Relaxed structures from a DFT study of the fcc Cu(001) / 7 O atoms per nm² / fcc Cu(001) junction

They can include metastable forms and reference structures, such as a clean host or a free molecule. Learned potentials proposed many of the starting structures, and made any amorphous part.

The stack (126 Cu and 4 O atoms), relaxed in r2SCAN under constraints:
130
Lattice="7.5851 0 0 0 7.5851 0 0 0 38" pbc="T T F"
Cu 1.264 1.264 6.5
Cu 3.793 1.264 6.5
Cu 6.321 1.264 6.5
Cu 1.264 3.793 6.5
Cu 3.793 3.793 6.5
Cu 6.321 3.793 6.5
Cu 1.264 6.321 6.5
Cu 3.793 6.321 6.5
Cu 6.321 6.321 6.5
Cu 0 0 8.288
Cu 2.528 0 8.288
Cu 5.057 0 8.288
Cu 0 2.528 8.288
Cu 2.528 2.528 8.288
Cu 5.057 2.528 8.288
Cu 0 5.057 8.288
Cu 2.528 5.057 8.288
Cu 5.057 5.057 8.288
Cu 1.264 1.264 10.076
Cu 3.793 1.264 10.076
Cu 6.321 1.264 10.076
Cu 1.264 3.793 10.076
Cu 3.793 3.793 10.076
Cu 6.321 3.793 10.076
Cu 1.264 6.321 10.076
Cu 3.793 6.321 10.076
Cu 6.321 6.321 10.076
Cu 0 0.001 11.879
Cu 2.528 0.001 11.873
Cu 5.057 0.001 11.873
Cu 0.001 2.529 11.869
Cu 2.53 2.521 11.861
Cu 5.057 2.521 11.861
Cu 0 5.063 11.878
Cu 2.529 5.059 11.867
Cu 5.056 5.06 11.866
Cu 1.276 3.788 13.643
Cu 3.794 3.776 13.64
Cu 6.311 3.789 13.642
Cu 1.268 1.272 13.667
Cu 3.794 1.262 13.67
Cu 6.321 1.273 13.666
Cu 1.272 6.329 13.673
Cu 3.792 6.316 13.659
Cu 6.311 6.33 13.672
Cu 2.541 0.001 15.447
Cu 5.044 0.002 15.447
Cu 0.003 2.57 15.437
Cu 2.555 5.004 15.44
Cu 5.03 5.006 15.439
Cu 7.584 5.045 15.379
Cu 0 0.039 15.461
Cu 2.548 2.544 15.467
Cu 5.046 2.545 15.467
Cu 1.298 6.201 17.102
Cu 6.285 6.2 17.104
Cu 1.278 1.485 17.238
Cu 6.311 1.483 17.238
Cu 3.794 1.439 17.348
Cu 3.792 6.051 17.359
Cu 7.582 3.803 17.565
Cu 2.558 3.75 17.717
Cu 5.02 3.754 17.715
O 2.428 7.535 18.111
O 5.156 7.539 18.11
O 7.584 5.629 18.518
O -0.001 1.207 18.869
Cu 1.307 2.529 19.674
Cu 3.788 2.527 19.661
Cu 6.267 2.527 19.671
Cu 3.792 4.95 19.672
Cu 3.793 7.527 19.715
Cu 1.355 4.952 19.753
Cu 6.23 4.951 19.755
Cu 1.292 7.498 19.829
Cu 6.292 7.497 19.83
Cu 2.545 1.221 21.516
Cu 5.036 1.221 21.516
Cu 2.525 3.724 21.513
Cu 5.056 3.723 21.513
Cu 7.583 3.714 21.53
Cu 2.549 6.253 21.525
Cu 5.035 6.252 21.526
Cu 7.583 1.207 21.586
Cu 0 6.248 21.565
Cu 1.269 2.467 23.325
Cu 3.791 2.473 23.319
Cu 6.312 2.467 23.325
Cu 1.267 4.989 23.319
Cu 3.791 4.989 23.319
Cu 6.316 4.988 23.319
Cu 1.278 7.521 23.317
Cu 3.792 7.525 23.327
Cu 6.305 7.521 23.317
Cu 2.528 1.203 25.109
Cu 5.055 1.203 25.109
Cu 7.584 1.197 25.106
Cu 2.527 3.73 25.113
Cu 5.056 3.73 25.113
Cu 7.584 3.728 25.111
Cu 2.527 6.255 25.108
Cu 5.056 6.255 25.108
Cu 7.584 6.26 25.102
Cu 1.264 2.465 26.903
Cu 3.792 2.465 26.903
Cu 6.32 2.465 26.903
Cu 1.264 4.993 26.903
Cu 3.792 4.993 26.903
Cu 6.32 4.993 26.903
Cu 1.264 7.522 26.903
Cu 3.792 7.522 26.903
Cu 6.32 7.522 26.903
Cu -0.001 1.201 28.691
Cu 2.528 1.201 28.691
Cu 5.056 1.201 28.691
Cu -0.001 3.729 28.691
Cu 2.528 3.729 28.691
Cu 5.056 3.729 28.691
Cu -0.001 6.257 28.691
Cu 2.528 6.257 28.691
Cu 5.056 6.257 28.691
Cu 1.264 2.465 30.479
Cu 3.792 2.465 30.479
Cu 6.32 2.465 30.479
Cu 1.264 4.993 30.479
Cu 3.792 4.993 30.479
Cu 6.32 4.993 30.479
Cu 1.264 7.522 30.479
Cu 3.792 7.522 30.479
Cu 6.32 7.522 30.479

The stack (126 Cu and 4 O atoms), relaxed in r2SCAN under constraints:
130
Lattice="7.5851 0 0 0 7.5851 0 0 0 38" pbc="T T F"
Cu 1.264 1.264 6.5
Cu 3.793 1.264 6.5
Cu 6.321 1.264 6.5
Cu 1.264 3.793 6.5
Cu 3.793 3.793 6.5
Cu 6.321 3.793 6.5
Cu 1.264 6.321 6.5
Cu 3.793 6.321 6.5
Cu 6.321 6.321 6.5
Cu 0 0 8.288
Cu 2.528 0 8.288
Cu 5.057 0 8.288
Cu 0 2.528 8.288
Cu 2.528 2.528 8.288
Cu 5.057 2.528 8.288
Cu 0 5.057 8.288
Cu 2.528 5.057 8.288
Cu 5.057 5.057 8.288
Cu 1.264 1.264 10.076
Cu 3.793 1.264 10.076
Cu 6.321 1.264 10.076
Cu 1.264 3.793 10.076
Cu 3.793 3.793 10.076
Cu 6.321 3.793 10.076
Cu 1.264 6.321 10.076
Cu 3.793 6.321 10.076
Cu 6.321 6.321 10.076
Cu 2.524 0.002 11.86
Cu 5.053 0.003 11.882
Cu 7.581 0.004 11.874
Cu 0.003 2.528 11.87
Cu 2.528 2.529 11.854
Cu 5.056 2.53 11.873
Cu 0.004 5.054 11.866
Cu 2.53 5.058 11.854
Cu 5.057 5.057 11.876
Cu 1.278 6.312 13.644
Cu 1.278 1.276 13.659
Cu 3.759 1.278 13.657
Cu 6.312 1.284 13.665
Cu 1.293 3.79 13.652
Cu 3.774 3.792 13.653
Cu 6.341 3.787 13.657
Cu 3.759 6.32 13.655
Cu 6.325 6.311 13.651
Cu 0.014 0.001 15.358
Cu 4.992 0.006 15.369
Cu 5.028 2.564 15.429
Cu 0.082 5.037 15.429
Cu 5.047 5.041 15.366
Cu 2.473 -0.001 15.499
Cu 0.062 2.533 15.453
Cu 2.514 2.559 15.529
Cu 2.528 5.05 15.519
Cu 6.24 1.233 17.043
Cu 6.331 6.3 17.021
Cu 6.522 3.824 17.183
Cu 3.721 6.301 17.218
Cu 3.712 1.406 17.256
Cu 1.299 1.307 17.433
Cu 3.791 3.798 17.405
Cu 1.293 6.179 17.488
Cu 1.399 3.761 17.553
O 5.177 5.065 18.049
O 7.516 7.553 17.996
O 4.165 0.081 18.52
O 6.306 2.446 18.519
Cu 2.632 2.535 19.514
Cu 2.633 5.011 19.554
Cu 0.21 2.532 19.71
Cu 0.205 5.025 19.674
Cu 2.66 7.559 19.712
Cu 5.078 2.544 19.916
Cu 5.219 5.053 19.936
Cu 0.221 7.541 19.883
Cu 5.324 7.572 19.99
Cu 1.458 1.276 21.527
Cu 1.429 3.769 21.49
Cu 1.472 6.277 21.533
Cu 3.909 1.271 21.595
Cu 6.526 1.276 21.623
Cu 3.875 3.789 21.562
Cu 6.516 3.784 21.585
Cu 3.92 6.297 21.589
Cu 6.542 6.28 21.615
Cu 5.213 2.528 23.346
Cu 5.217 5.039 23.347
Cu 5.223 7.573 23.341
Cu 0.186 2.524 23.362
Cu 2.675 2.524 23.374
Cu 0.193 5.036 23.366
Cu 2.678 5.037 23.368
Cu 0.196 7.571 23.359
Cu 2.689 7.576 23.364
Cu 3.963 1.255 25.141
Cu 6.487 1.253 25.132
Cu 3.959 3.783 25.147
Cu 6.485 3.782 25.139
Cu 3.963 6.31 25.139
Cu 6.489 6.311 25.133
Cu 1.431 1.252 25.155
Cu 1.43 3.781 25.165
Cu 1.434 6.311 25.154
Cu 0.167 2.519 26.938
Cu 2.695 2.519 26.938
Cu 5.224 2.519 26.938
Cu 0.167 5.047 26.938
Cu 2.695 5.047 26.938
Cu 5.224 5.047 26.938
Cu 0.167 7.575 26.938
Cu 2.695 7.575 26.938
Cu 5.224 7.575 26.938
Cu 1.431 1.254 28.726
Cu 3.96 1.254 28.726
Cu 6.488 1.254 28.726
Cu 1.431 3.783 28.726
Cu 3.96 3.783 28.726
Cu 6.488 3.783 28.726
Cu 1.431 6.311 28.726
Cu 3.96 6.311 28.726
Cu 6.488 6.311 28.726
Cu 0.167 2.519 30.514
Cu 2.695 2.519 30.514
Cu 5.224 2.519 30.514
Cu 0.167 5.047 30.514
Cu 2.695 5.047 30.514
Cu 5.224 5.047 30.514
Cu 0.167 7.575 30.514
Cu 2.695 7.575 30.514
Cu 5.224 7.575 30.514

The stack (126 Cu and 4 O atoms), relaxed in r2SCAN under constraints:
130
Lattice="7.5851 0 0 0 7.5851 0 0 0 38" pbc="T T F"
Cu 1.264 1.264 6.5
Cu 3.793 1.264 6.5
Cu 6.321 1.264 6.5
Cu 1.264 3.793 6.5
Cu 3.793 3.793 6.5
Cu 6.321 3.793 6.5
Cu 1.264 6.321 6.5
Cu 3.793 6.321 6.5
Cu 6.321 6.321 6.5
Cu 0 0 8.288
Cu 2.528 0 8.288
Cu 5.057 0 8.288
Cu 0 2.528 8.288
Cu 2.528 2.528 8.288
Cu 5.057 2.528 8.288
Cu 0 5.057 8.288
Cu 2.528 5.057 8.288
Cu 5.057 5.057 8.288
Cu 1.264 1.264 10.076
Cu 3.793 1.264 10.076
Cu 6.321 1.264 10.076
Cu 1.264 3.793 10.076
Cu 3.793 3.793 10.076
Cu 6.321 3.793 10.076
Cu 1.264 6.321 10.076
Cu 3.793 6.321 10.076
Cu 6.321 6.321 10.076
Cu 0.002 0.002 11.866
Cu 2.526 0.003 11.866
Cu 0.003 2.529 11.875
Cu 2.526 2.529 11.875
Cu 5.057 2.529 11.865
Cu 0.003 5.054 11.875
Cu 2.526 5.054 11.874
Cu 5.057 5.058 11.873
Cu 5.057 7.584 11.861
Cu 3.796 1.255 13.65
Cu 6.316 1.255 13.65
Cu 1.264 1.258 13.667
Cu 1.264 3.79 13.678
Cu 3.794 3.789 13.657
Cu 6.32 3.789 13.657
Cu 1.264 6.331 13.656
Cu 3.787 6.333 13.651
Cu 6.326 6.333 13.652
Cu 2.558 2.503 15.442
Cu 5.056 2.515 15.448
Cu 7.554 2.502 15.443
Cu 2.544 5.077 15.435
Cu 5.057 5.062 15.406
Cu 7.572 5.076 15.435
Cu 0.002 0.009 15.482
Cu 2.524 0.009 15.481
Cu 5.055 0.008 15.461
Cu 1.269 3.785 17.052
Cu 3.802 6.366 17.213
Cu 6.314 6.363 17.212
Cu 1.26 1.285 17.28
Cu 3.805 1.271 17.319
Cu 6.296 1.27 17.319
Cu 3.779 3.713 17.258
Cu 6.336 3.712 17.256
Cu 1.264 6.34 17.277
O 5.06 4.95 18.214
O 1.238 3.676 18.917
O 2.657 6.365 18.86
O 7.451 6.374 18.866
Cu 2.631 2.41 19.286
Cu 5.042 2.384 19.298
Cu 7.453 2.397 19.295
Cu 1.253 0.23 19.712
Cu 3.786 0.212 19.693
Cu 6.3 0.209 19.694
Cu 3.788 4.948 19.847
Cu 6.31 4.959 19.855
Cu 1.258 5.192 20.044
Cu 5.046 1.307 21.538
Cu 5.045 6.384 21.537
Cu 7.575 1.348 21.568
Cu 2.516 1.352 21.563
Cu 2.541 3.831 21.631
Cu 5.048 3.775 21.562
Cu 7.556 3.829 21.632
Cu 2.549 6.44 21.644
Cu 7.544 6.437 21.645
Cu 1.254 0.093 23.379
Cu 3.798 0.073 23.379
Cu 6.294 0.072 23.38
Cu 1.255 2.591 23.379
Cu 3.791 2.575 23.376
Cu 6.303 2.574 23.376
Cu 1.255 5.126 23.354
Cu 3.8 5.119 23.367
Cu 6.294 5.118 23.366
Cu 2.519 1.331 25.172
Cu 5.047 1.328 25.177
Cu 7.574 1.331 25.172
Cu 2.52 3.861 25.157
Cu 5.047 3.854 25.16
Cu 7.574 3.861 25.157
Cu 2.517 6.386 25.151
Cu 5.047 6.383 25.168
Cu 7.577 6.385 25.151
Cu 1.254 0.065 26.957
Cu 3.783 0.065 26.957
Cu 6.311 0.065 26.957
Cu 1.254 2.594 26.957
Cu 3.783 2.594 26.957
Cu 6.311 2.594 26.957
Cu 1.254 5.122 26.957
Cu 3.783 5.122 26.957
Cu 6.311 5.122 26.957
Cu 2.518 1.329 28.745
Cu 5.047 1.329 28.745
Cu 7.575 1.329 28.745
Cu 2.518 3.858 28.745
Cu 5.047 3.858 28.745
Cu 7.575 3.858 28.745
Cu 2.518 6.386 28.745
Cu 5.047 6.386 28.745
Cu 7.575 6.386 28.745
Cu 1.254 0.065 30.533
Cu 3.783 0.065 30.533
Cu 6.311 0.065 30.533
Cu 1.254 2.594 30.533
Cu 3.783 2.594 30.533
Cu 6.311 2.594 30.533
Cu 1.254 5.122 30.533
Cu 3.783 5.122 30.533
Cu 6.311 5.122 30.533

The stack (125 Cu and 4 O atoms), relaxed in r2SCAN under constraints:
129
Lattice="7.5851 0 0 0 7.5851 0 0 0 38" pbc="T T F"
Cu 1.264 1.264 6.5
Cu 3.793 1.264 6.5
Cu 6.321 1.264 6.5
Cu 1.264 3.793 6.5
Cu 3.793 3.793 6.5
Cu 6.321 3.793 6.5
Cu 1.264 6.321 6.5
Cu 3.793 6.321 6.5
Cu 6.321 6.321 6.5
Cu 0 0 8.288
Cu 2.528 0 8.288
Cu 5.057 0 8.288
Cu 0 2.528 8.288
Cu 2.528 2.528 8.288
Cu 5.057 2.528 8.288
Cu 0 5.057 8.288
Cu 2.528 5.057 8.288
Cu 5.057 5.057 8.288
Cu 1.264 1.264 10.076
Cu 3.793 1.264 10.076
Cu 6.321 1.264 10.076
Cu 1.264 3.793 10.076
Cu 3.793 3.793 10.076
Cu 6.321 3.793 10.076
Cu 1.264 6.321 10.076
Cu 3.793 6.321 10.076
Cu 6.321 6.321 10.076
Cu 0.001 0 11.864
Cu 2.528 0 11.869
Cu 5.056 0 11.864
Cu 2.528 2.527 11.862
Cu 5.058 2.529 11.873
Cu 7.584 2.529 11.873
Cu 2.528 5.056 11.869
Cu 5.061 5.056 11.868
Cu 7.581 5.056 11.868
Cu 6.321 1.262 13.649
Cu 1.267 1.266 13.657
Cu 3.79 1.266 13.657
Cu 1.264 3.782 13.652
Cu 3.793 3.782 13.653
Cu 6.321 3.782 13.671
Cu 1.262 6.326 13.651
Cu 3.795 6.326 13.651
Cu 6.321 6.334 13.657
Cu 5.067 0.004 15.447
Cu 7.575 0.004 15.447
Cu 2.528 2.528 15.436
Cu 0.006 5.071 15.391
Cu 2.528 5.059 15.426
Cu 5.051 5.071 15.391
Cu 2.528 7.574 15.445
Cu 5.069 2.503 15.474
Cu 7.573 2.503 15.474
Cu 6.321 3.859 17.144
Cu 1.33 3.72 17.23
Cu 3.727 3.72 17.23
Cu 1.297 6.382 17.225
Cu 3.76 6.382 17.225
Cu 6.321 1.178 17.271
Cu 1.31 1.253 17.25
Cu 3.747 1.253 17.25
O 0.14 5.047 18.041
O 4.917 5.047 18.041
O 6.321 0.022 18.92
O 6.321 2.687 18.908
Cu 2.529 0.014 19.161
Cu 2.529 2.506 19.183
Cu 2.528 5.069 19.305
Cu 0.252 1.301 19.525
Cu 4.805 1.301 19.525
Cu 0.184 6.354 19.587
Cu 4.873 6.354 19.587
Cu 0.262 3.813 19.656
Cu 4.795 3.813 19.656
Cu 6.321 0.035 21.338
Cu 6.321 2.569 21.345
Cu 6.321 5.097 21.348
Cu 1.294 0.034 21.384
Cu 3.763 0.034 21.384
Cu 1.3 2.544 21.414
Cu 3.757 2.544 21.414
Cu 1.289 5.105 21.436
Cu 3.768 5.105 21.436
Cu 2.529 1.289 23.194
Cu 5.069 1.296 23.151
Cu 7.573 1.296 23.151
Cu 2.529 3.822 23.2
Cu 5.066 3.824 23.156
Cu 7.576 3.824 23.156
Cu 2.529 6.366 23.201
Cu 5.067 6.364 23.158
Cu 7.575 6.364 23.158
Cu 1.256 0.036 24.965
Cu 3.801 0.036 24.965
Cu 6.321 0.036 24.958
Cu 1.257 2.56 24.96
Cu 3.8 2.56 24.96
Cu 6.321 2.562 24.956
Cu 1.256 5.091 24.954
Cu 3.801 5.091 24.954
Cu 6.321 5.091 24.952
Cu 0 1.298 26.75
Cu 2.529 1.298 26.75
Cu 5.057 1.298 26.75
Cu 0 3.826 26.75
Cu 2.529 3.826 26.75
Cu 5.057 3.826 26.75
Cu 0 6.355 26.75
Cu 2.529 6.355 26.75
Cu 5.057 6.355 26.75
Cu 1.264 0.034 28.537
Cu 3.793 0.034 28.537
Cu 6.321 0.034 28.537
Cu 1.264 2.562 28.537
Cu 3.793 2.562 28.537
Cu 6.321 2.562 28.537
Cu 1.264 5.091 28.537
Cu 3.793 5.091 28.537
Cu 6.321 5.091 28.537
Cu 0 1.298 30.325
Cu 2.529 1.298 30.325
Cu 5.057 1.298 30.325
Cu 0 3.826 30.325
Cu 2.529 3.826 30.325
Cu 5.057 3.826 30.325
Cu 0 6.355 30.325
Cu 2.529 6.355 30.325
Cu 5.057 6.355 30.325

The stack (126 Cu and 4 O atoms), relaxed in r2SCAN under constraints:
130
Lattice="7.5851 0 0 0 7.5851 0 0 0 38" pbc="T T F"
Cu 1.264 1.264 6.5
Cu 3.793 1.264 6.5
Cu 6.321 1.264 6.5
Cu 1.264 3.793 6.5
Cu 3.793 3.793 6.5
Cu 6.321 3.793 6.5
Cu 1.264 6.321 6.5
Cu 3.793 6.321 6.5
Cu 6.321 6.321 6.5
Cu 0 0 8.288
Cu 2.528 0 8.288
Cu 5.057 0 8.288
Cu 0 2.528 8.288
Cu 2.528 2.528 8.288
Cu 5.057 2.528 8.288
Cu 0 5.057 8.288
Cu 2.528 5.057 8.288
Cu 5.057 5.057 8.288
Cu 1.264 1.264 10.076
Cu 3.793 1.264 10.076
Cu 6.321 1.264 10.076
Cu 1.264 3.793 10.076
Cu 3.793 3.793 10.076
Cu 6.321 3.793 10.076
Cu 1.264 6.321 10.076
Cu 3.793 6.321 10.076
Cu 6.321 6.321 10.076
Cu 0.001 0.002 11.877
Cu 0.001 2.524 11.873
Cu 2.53 2.53 11.87
Cu 5.057 2.53 11.87
Cu 0.001 5.056 11.868
Cu 2.529 5.057 11.866
Cu 5.058 5.057 11.866
Cu 2.529 7.583 11.871
Cu 5.058 7.583 11.871
Cu 1.282 1.263 13.662
Cu 3.795 1.267 13.653
Cu 6.308 1.263 13.661
Cu 1.273 3.794 13.654
Cu 3.794 3.8 13.661
Cu 6.316 3.794 13.654
Cu 1.269 6.316 13.66
Cu 3.794 6.317 13.661
Cu 6.319 6.316 13.66
Cu 0.004 2.533 15.394
Cu 0.002 5.041 15.449
Cu 0.004 7.575 15.414
Cu 2.551 2.548 15.464
Cu 5.042 2.547 15.464
Cu 5.059 5.05 15.465
Cu 2.527 5.051 15.467
Cu 2.552 7.58 15.455
Cu 5.039 7.58 15.454
Cu 1.299 1.241 17.152
Cu 6.299 1.236 17.154
Cu 1.357 6.278 17.231
Cu 6.233 6.275 17.224
Cu 3.798 1.268 17.264
Cu 1.312 3.855 17.305
Cu 3.793 3.855 17.317
Cu 6.274 3.855 17.306
Cu 3.794 6.279 17.307
O 7.583 2.537 18.115
O 7.581 6.98 18.45
O 2.426 1.286 18.872
O 5.153 1.283 18.871
Cu 2.559 5.085 19.263
Cu 5.022 5.08 19.26
Cu 7.579 5.141 19.409
Cu 3.794 2.77 19.631
Cu 3.796 7.383 19.618
Cu 1.277 2.816 19.741
Cu 6.312 2.82 19.741
Cu 1.302 7.527 19.872
Cu 6.293 7.541 19.879
Cu 2.543 1.334 21.53
Cu 5.047 1.337 21.531
Cu 0.005 1.373 21.518
Cu 0.006 3.905 21.54
Cu 2.549 3.876 21.512
Cu 5.046 3.879 21.512
Cu 2.561 6.338 21.538
Cu 5.035 6.339 21.536
Cu 0.006 6.377 21.598
Cu 1.278 0.077 23.306
Cu 3.798 0.064 23.318
Cu 6.317 0.078 23.304
Cu 1.272 2.605 23.312
Cu 3.798 2.595 23.308
Cu 6.324 2.606 23.311
Cu 1.282 5.121 23.335
Cu 3.799 5.11 23.338
Cu 6.316 5.122 23.335
Cu 0.006 1.334 25.099
Cu 2.535 1.333 25.106
Cu 5.064 1.333 25.106
Cu 0.007 3.861 25.109
Cu 2.536 3.854 25.117
Cu 5.063 3.854 25.117
Cu 0.007 6.396 25.1
Cu 2.536 6.393 25.112
Cu 5.063 6.393 25.112
Cu 1.272 0.068 26.903
Cu 3.8 0.068 26.903
Cu 6.329 0.068 26.903
Cu 1.272 2.597 26.903
Cu 3.8 2.597 26.903
Cu 6.329 2.597 26.903
Cu 1.272 5.125 26.903
Cu 3.8 5.125 26.903
Cu 6.329 5.125 26.903
Cu 0.008 1.332 28.691
Cu 2.536 1.332 28.691
Cu 5.065 1.332 28.691
Cu 0.008 3.861 28.691
Cu 2.536 3.861 28.691
Cu 5.065 3.861 28.691
Cu 0.008 6.389 28.691
Cu 2.536 6.389 28.691
Cu 5.065 6.389 28.691
Cu 1.272 0.068 30.479
Cu 3.8 0.068 30.479
Cu 6.329 0.068 30.479
Cu 1.272 2.597 30.479
Cu 3.8 2.597 30.479
Cu 6.329 2.597 30.479
Cu 1.272 5.125 30.479
Cu 3.8 5.125 30.479
Cu 6.329 5.125 30.479

The stack (123 Cu and 4 O atoms), relaxed in r2SCAN under constraints:
127
Lattice="7.5851 0 0 0 7.5851 0 0 0 38" pbc="T T F"
Cu 1.264 1.264 6.5
Cu 3.793 1.264 6.5
Cu 6.321 1.264 6.5
Cu 1.264 3.793 6.5
Cu 3.793 3.793 6.5
Cu 6.321 3.793 6.5
Cu 1.264 6.321 6.5
Cu 3.793 6.321 6.5
Cu 6.321 6.321 6.5
Cu 0 0 8.288
Cu 2.528 0 8.288
Cu 5.057 0 8.288
Cu 0 2.528 8.288
Cu 2.528 2.528 8.288
Cu 5.057 2.528 8.288
Cu 0 5.057 8.288
Cu 2.528 5.057 8.288
Cu 5.057 5.057 8.288
Cu 1.264 1.264 10.076
Cu 3.793 1.264 10.076
Cu 6.321 1.264 10.076
Cu 1.264 3.793 10.076
Cu 3.793 3.793 10.076
Cu 6.321 3.793 10.076
Cu 1.264 6.321 10.076
Cu 3.793 6.321 10.076
Cu 6.321 6.321 10.076
Cu 2.527 0.001 11.869
Cu 0 2.526 11.866
Cu 2.53 2.529 11.869
Cu 5.058 2.525 11.873
Cu 0.003 5.055 11.872
Cu 2.525 5.063 11.871
Cu 5.057 5.062 11.871
Cu 0.001 7.582 11.863
Cu 5.053 7.582 11.868
Cu 3.795 3.816 13.638
Cu 6.323 1.247 13.656
Cu 1.262 1.259 13.662
Cu 3.788 1.261 13.663
Cu 1.266 3.794 13.659
Cu 6.33 3.79 13.657
Cu 1.261 6.327 13.671
Cu 3.781 6.329 13.674
Cu 6.325 6.309 13.656
Cu 0.006 2.491 15.421
Cu 5.055 2.537 15.388
Cu 2.545 2.566 15.414
Cu 5.065 7.572 15.446
Cu 7.546 7.557 15.442
Cu 2.531 0.03 15.464
Cu 0.001 5.026 15.468
Cu 5.072 5.048 15.453
Cu 2.532 5.081 15.458
Cu 3.835 1.343 17.2
Cu 6.29 3.695 17.232
Cu 1.297 3.807 17.175
Cu 3.785 3.847 17.249
Cu 1.256 6.268 17.295
Cu 3.874 6.313 17.252
Cu 6.366 6.251 17.253
O 1.829 0.57 17.432
Cu 0.035 1.126 17.732
O 5.802 1.578 17.874
O 0.666 2.857 18.752
Cu 5.162 0.058 19.037
Cu 7.562 4.86 19.049
Cu 2.673 0.048 19.125
Cu 2.559 2.625 19.125
Cu 2.58 5.127 19.079
Cu 5.078 5.13 19.076
Cu 4.999 2.697 19.221
O 7.571 0.225 19.997
Cu 1.276 6.373 20.805
Cu 6.368 6.373 20.835
Cu 3.816 1.344 20.919
Cu 1.306 1.358 20.924
Cu 1.259 3.876 20.936
Cu 3.789 3.89 20.929
Cu 3.84 6.418 20.876
Cu 6.322 1.388 20.967
Cu 6.311 3.897 20.967
Cu 2.543 0.072 22.689
Cu 5.081 0.073 22.701
Cu 0.015 2.62 22.722
Cu 2.531 2.602 22.698
Cu 5.071 2.609 22.708
Cu 0.019 5.16 22.698
Cu 2.533 5.159 22.669
Cu 5.07 5.169 22.698
Cu 0.026 0.074 22.762
Cu 3.807 1.348 24.49
Cu 1.285 1.351 24.499
Cu 6.333 1.352 24.5
Cu 1.281 3.884 24.492
Cu 3.803 3.882 24.472
Cu 6.332 3.884 24.496
Cu 1.29 6.4 24.497
Cu 3.804 6.407 24.49
Cu 6.334 6.403 24.497
Cu 0.015 0.087 26.285
Cu 2.543 0.087 26.285
Cu 5.072 0.087 26.285
Cu 0.015 2.615 26.285
Cu 2.543 2.615 26.285
Cu 5.072 2.615 26.285
Cu 0.015 5.143 26.285
Cu 2.543 5.143 26.285
Cu 5.072 5.143 26.285
Cu 1.279 1.351 28.073
Cu 3.808 1.351 28.073
Cu 6.336 1.351 28.073
Cu 1.279 3.879 28.073
Cu 3.808 3.879 28.073
Cu 6.336 3.879 28.073
Cu 1.279 6.407 28.073
Cu 3.808 6.407 28.073
Cu 6.336 6.407 28.073
Cu 0.015 0.087 29.861
Cu 2.543 0.087 29.861
Cu 5.072 0.087 29.861
Cu 0.015 2.615 29.861
Cu 2.543 2.615 29.861
Cu 5.072 2.615 29.861
Cu 0.015 5.143 29.861
Cu 2.543 5.143 29.861
Cu 5.072 5.143 29.861

One of the parted halves (63 Cu and 2 O atoms), relaxed in r2SCAN with the first 27 atoms held:
65
Lattice="7.5851 0 0 0 7.5851 0 0 0 38" pbc="T T F"
Cu 1.264 1.264 6.5
Cu 3.793 1.264 6.5
Cu 6.321 1.264 6.5
Cu 1.264 3.793 6.5
Cu 3.793 3.793 6.5
Cu 6.321 3.793 6.5
Cu 1.264 6.321 6.5
Cu 3.793 6.321 6.5
Cu 6.321 6.321 6.5
Cu 0 0 8.288
Cu 2.528 0 8.288
Cu 5.057 0 8.288
Cu 0 2.528 8.288
Cu 2.528 2.528 8.288
Cu 5.057 2.528 8.288
Cu 0 5.057 8.288
Cu 2.528 5.057 8.288
Cu 5.057 5.057 8.288
Cu 1.264 1.264 10.076
Cu 3.793 1.264 10.076
Cu 6.321 1.264 10.076
Cu 1.264 3.793 10.076
Cu 3.793 3.793 10.076
Cu 6.321 3.793 10.076
Cu 1.264 6.321 10.076
Cu 3.793 6.321 10.076
Cu 6.321 6.321 10.076
Cu 2.528 0 11.86
Cu 0 2.528 11.86
Cu 2.532 2.533 11.869
Cu 5.056 2.531 11.874
Cu 2.53 5.056 11.874
Cu 5.057 5.057 11.864
Cu 7.583 5.058 11.874
Cu 5.057 7.583 11.874
Cu 7.582 7.581 11.868
Cu 1.264 1.264 13.643
Cu 3.795 1.259 13.658
Cu 6.318 1.27 13.658
Cu 1.258 3.795 13.659
Cu 3.807 3.807 13.673
Cu 6.327 3.785 13.667
Cu 1.27 6.319 13.659
Cu 3.786 6.328 13.667
Cu 6.306 6.306 13.673
Cu 2.533 2.533 15.382
Cu 7.58 7.581 15.383
Cu 2.491 0.037 15.474
Cu 5.045 0.017 15.47
Cu 0.037 2.491 15.474
Cu 5.068 2.512 15.47
Cu 0.017 5.045 15.469
Cu 2.511 5.069 15.469
Cu 5.056 5.057 15.472
Cu 6.337 3.776 17.147
Cu 3.776 6.338 17.147
Cu 3.81 1.267 17.229
Cu 6.305 1.262 17.228
Cu 1.267 3.809 17.228
Cu 3.845 3.844 17.246
Cu 1.261 6.305 17.226
Cu 6.268 6.27 17.245
Cu 1.264 1.264 17.627
O 2.567 2.566 18.036
O 7.547 7.547 18.037
